Relaxed crystal structures

AgZn2InO4 (I-42m), relaxed in r2SCAN:
{"group": "I-42m", "cell": {"a": 4.758, "c": 9.728}, "sites": [["Ag", "2a", 0, 0, 0], ["Zn", "4d", 0, 0.5, 0.25], ["In", "2b", 0, 0, 0.5], ["O", "8i", 0.2263, 0.2263, 0.3564]]}

Zn2AuGaO4 (I-42m), relaxed in r2SCAN:
{"group": "I-42m", "cell": {"a": 4.825, "c": 8.739}, "sites": [["Au", "2a", 0, 0, 0], ["Zn", "4d", 0, 0.5, 0.25], ["Ga", "2b", 0, 0, 0.5], ["O", "8i", 0.2065, 0.2065, 0.3629]]}

AgCd2AlO4 (Pmn21), relaxed in r2SCAN:
{"group": "Pmn2_1", "cell": {"a": 7.168, "b": 5.763, "c": 5.581}, "sites": [["Cd", "4b", 0.2485, 0.3126, 0.988], ["Ag", "2a", 0, 0.1902, 0.4764], ["Al", "2a", 0, 0.8167, -0.0108], ["O", "4b", 0.2023, 0.6771, 0.8778], ["O", "2a", 0, 0.1109, 0.9003], ["O", "2a", 0, 0.7953, 0.3042]]}

AgZn2GaO4 (Pmn21), relaxed in r2SCAN:
{"group": "Pmn2_1", "cell": {"a": 6.769, "b": 5.548, "c": 5.389}, "sites": [["Zn", "4b", 0.2504, 0.3302, 0.99], ["Ag", "2a", 0, 0.1701, 0.5039], ["Ga", "2a", 0, 0.8163, 0.9917], ["O", "4b", 0.2123, 0.6575, 0.8518], ["O", "2a", 0, 0.1461, 0.9363], ["O", "2a", 0, 0.7695, 0.3319]]}
